Relaxed crystal structures

MoRe2S4 (P-1), relaxed in r2SCAN:
{"group": "P-1", "cell": {"a": 6.503, "b": 6.484, "c": 6.48, "alpha": 93.25, "beta": 92.85, "gamma": 94.33}, "sites": [["Mo", "2i", 0.2311, 0.4077, 0.5497], ["Re", "2i", 0.5467, 0.2339, 0.4066], ["Re", "2i", 0.4121, 0.5539, 0.234], ["S", "2i", 0.3779, 0.1228, 0.7202], ["S", "2i", 0.7189, 0.3803, 0.1238], ["S", "2i", 0.1363, 0.7276, 0.3797], ["S", "2i", 0.223, 0.222, 0.2146]]}

Ru2SiS4 (Fd-3m), relaxed in r2SCAN:
{"group": "Fd-3m", "origin": 2, "cell": {"a": 9.808}, "sites": [["Si", "8a", 0.125, 0.125, 0.125], ["Ru", "16d", 0.5, 0.5, 0.5], ["S", "32e", 0.2577, 0.2577, 0.2577]]}

ZnTa2S4 (Pnnm), relaxed in r2SCAN:
{"group": "Pnnm", "cell": {"a": 5.777, "b": 12.491, "c": 3.373}, "sites": [["Zn", "2a", 0, 0, 0], ["Ta", "4g", -0.0168, 0.2514, 0], ["S", "4g", 0.3221, 0.125, 0], ["S", "4g", 0.3146, 0.3759, 0]]}

RuIr2S4 (C2/m), relaxed in r2SCAN:
{"group": "I2/m", "cell": {"a": 6.149, "b": 3.56, "c": 10.395, "beta": 90.87}, "sites": [["Ru", "2a", 0, 0, 0], ["Ir", "4i", -0.0125, 0, 0.268], ["S", "4i", 0.3407, 0, 0.3689], ["S", "4i", 0.3192, 0, 0.8697]]}

CaTa2S4 (Pnnm), relaxed in r2SCAN:
{"group": "Pnnm", "cell": {"a": 5.754, "b": 14.129, "c": 3.414}, "sites": [["Ca", "2a", 0, 0, 0], ["Ta", "4g", 0.0006, 0.2507, 0], ["S", "4g", 0.3376, 0.1397, 0], ["S", "4g", 0.3348, 0.3603, 0]]}

RuTa2S4 (Pnnm), relaxed in r2SCAN:
{"group": "Pnnm", "cell": {"a": 5.699, "b": 11.903, "c": 3.388}, "sites": [["Ru", "2a", 0, 0, 0], ["Ta", "4g", 0.0021, 0.2534, 0], ["S", "4g", 0.3376, 0.1185, 0], ["S", "4g", 0.3345, 0.3829, 0]]}

MgTa2S4 (C2/m), relaxed in r2SCAN:
{"group": "I2/m", "cell": {"a": 6.028, "b": 3.354, "c": 12.523, "beta": 92.57}, "sites": [["Mg", "2a", 0, 0, 0], ["Ta", "4i", -0.0559, 0, 0.256], ["S", "4i", 0.3423, 0, 0.3561], ["S", "4i", 0.3438, 0, 0.8903]]}

MgTa2S4 (Pmma), relaxed in r2SCAN:
{"group": "Pmma", "cell": {"a": 12.915, "b": 3.36, "c": 5.761}, "sites": [["Mg", "2a", 0, 0, 0], ["Ta", "2e", 0.25, 0, 1.0049], ["Ta", "2f", 0.25, 0.5, 0.4902], ["S", "4i", 0.1273, 0, 0.3346], ["S", "4j", 0.1288, 0.5, 0.8286]]}
